Relaxed structures from a DFT study of these cases:
- the reaction Al(OH)2* + F* + H2O(g) → Al(OH)3* + HF(g) at a top Al atom (originally bonded to 3 O and 3 F) on fluorinated α-Al2O3(0001), with 15.3 F per nm²
- the reaction Al(OH)3* → Al vacancy + Al(OH)3(g) at a top Al atom (originally bonded to 3 O and 3 F) on fluorinated α-Al2O3(0001), with 15.3 F per nm²
- the reaction Al* + 3 F* → Al vacancy + AlF3(g) at a top Al atom (originally bonded to 3 O and 3 F) on fluorinated α-Al2O3(0001), with 15.3 F per nm²
- the reaction Al* + 3 F* + 3 H2O(g) → Al vacancy + Al(OH)3(g) + 3 HF(g) at a top Al atom (originally bonded to 3 O and 3 F) on fluorinated α-Al2O3(0001), with 15.3 F per nm²
- a top Al atom (originally bonded to 3 O and 3 F) carrying 2 OH (the surface has 2 F fewer) on fluorinated α-Al2O3(0001), with 15.3 F per nm²
- a top Al atom (originally bonded to 3 O and 3 F) carrying 3 OH (the surface has 3 F fewer) on fluorinated α-Al2O3(0001), with 15.3 F per nm²

They can include metastable forms and reference structures, such as a clean host or a free molecule. Learned potentials proposed many of the starting structures, and made any amorphous part.

A slab (42 Al, 39 F, 3 H and 45 O atoms), relaxed in r2SCAN+rVV10 with the first 28 atoms held:
129
Lattice="12.5758 0 0 -6.2879 10.891 0 0 0 25" pbc="T T F"
F 10.91 0.639 6
F 1.387 1.123 6.001
F 3.873 1.349 6.001
F 6.419 2.195 6.001
F 9.472 2.679 6
F -0.618 2.905 6
F 1.928 3.751 6
F 4.981 4.235 6
F 7.466 4.461 6
F -2.563 5.307 6
F 0.489 5.791 6
F 2.975 6.017 6
F 5.521 6.863 6
F -4.002 7.347 6
F -1.516 7.573 6
F 1.03 8.419 6.001
F 4.082 8.903 6
F 6.568 9.129 6
F -3.462 9.975 6
F -0.409 10.459 6
F 2.077 10.684 6
Al 5.391 1.038 6.824
Al 0.899 2.593 6.824
Al 8.984 4.149 6.824
Al 4.492 5.705 6.824
Al 0.001 7.261 6.824
Al -4.491 8.817 6.824
Al 3.594 10.373 6.824
Al 2.692 0.518 7.155
Al 10.783 2.072 7.155
Al 6.289 3.631 7.152
Al 1.798 5.185 7.151
Al -2.695 6.742 7.151
Al 5.392 8.302 7.155
Al 0.9 9.855 7.151
O 4.281 0.078 8.064
O 6.78 0.558 8.065
O 9.605 0.925 8.064
O -0.209 1.631 8.073
O 2.287 2.111 8.064
O 5.114 2.48 8.068
O 7.873 3.188 8.068
O 10.369 3.668 8.064
O 0.624 4.037 8.062
O 3.382 4.741 8.065
O 5.88 5.223 8.067
O 8.704 5.592 8.065
O -1.109 6.3 8.064
O 1.388 6.781 8.064
O 4.216 7.145 8.064
O 6.974 7.856 8.065
O -3.103 8.333 8.062
O -0.277 8.702 8.064
O 2.481 9.413 8.062
O 4.981 9.894 8.073
O -4.77 10.257 8.073
Al 0.001 0 8.923
Al 8.09 1.555 8.877
Al 3.591 3.108 8.877
Al -0.896 4.664 8.87
Al 7.186 6.228 8.877
Al 2.699 7.783 8.87
Al -1.8 9.335 8.87
Al 5.39 1.038 9.424
Al 0.893 2.581 9.429
Al 8.983 4.148 9.424
Al 4.493 5.705 9.425
Al 0.001 7.261 9.419
Al -4.498 8.828 9.429
Al 3.608 10.374 9.429
O 8.368 0.11 10.241
O 3.871 1.667 10.248
O 6.697 2.038 10.244
O 9.198 2.519 10.248
O -0.628 3.246 10.231
O 2.201 3.589 10.241
O 4.705 4.074 10.244
O 7.464 4.78 10.244
O -2.293 5.167 10.231
O 0.213 5.632 10.242
O 2.961 6.322 10.231
O 5.797 6.706 10.248
O 8.297 7.191 10.241
O -1.515 7.891 10.242
O 1.305 8.259 10.242
O 3.792 8.723 10.231
O -3.162 9.813 10.231
O -0.666 10.294 10.231
O 11.187 0.494 10.252
O 1.123 0.957 10.252
O 6.556 9.441 10.252
Al 1.79 5.175 11.149
Al -2.7 6.754 11.149
Al 0.912 9.853 11.15
Al 2.697 0.501 11.183
Al 10.795 2.085 11.183
Al 6.289 3.63 11.163
Al 5.374 8.306 11.183
Al 8.083 1.56 11.468
Al 3.598 3.112 11.467
Al -0.918 4.69 11.455
Al 7.185 6.219 11.468
Al 2.686 7.751 11.455
Al -1.767 9.342 11.455
Al 0.001 0 11.552
F 7.069 0.39 12.31
F 9.578 1.236 12.325
F 2.57 1.979 12.325
F 5.108 2.804 12.315
F 7.595 3.021 12.315
F -1.972 3.568 12.3
F 0.59 4.337 12.313
F 3.092 4.575 12.31
F 6.164 5.066 12.315
F 8.705 5.926 12.31
F -1.386 6.16 12.302
F 1.647 6.611 12.302
F 4.185 7.398 12.299
F 6.718 7.677 12.325
F -2.826 8.212 12.313
F -0.26 9.012 12.303
F 2.238 9.233 12.313
F -2.211 10.816 12.3
O -0.493 1.515 12.37
O 5.224 9.706 12.37
O -4.729 10.561 12.37
H 0.122 2.089 12.83
H -4.539 9.742 12.83
H 4.419 9.951 12.831

A molecule (1 Al, 3 H and 3 O atoms), relaxed in r2SCAN+rVV10:
7
pbc="F F F"
Al 0 0 0
O 1.574 -0.481 0.368
H 1.779 -1.25 0.896
O -1.311 -0.894 0.573
H -2.221 -0.665 0.393
O -0.264 1.374 -0.941
H 0.442 1.915 -1.29

A molecule (1 Al, 3 H and 3 O atoms), relaxed in r2SCAN+rVV10:
7
pbc="F F F"
Al -0.083 -0.14 -0.087
O 0.552 0.171 -1.617
H 1.144 0.888 -1.832
O -1.108 -1.472 0.018
H -1.518 -1.735 0.84
O 0.225 0.76 1.31
H 0.788 1.528 1.368
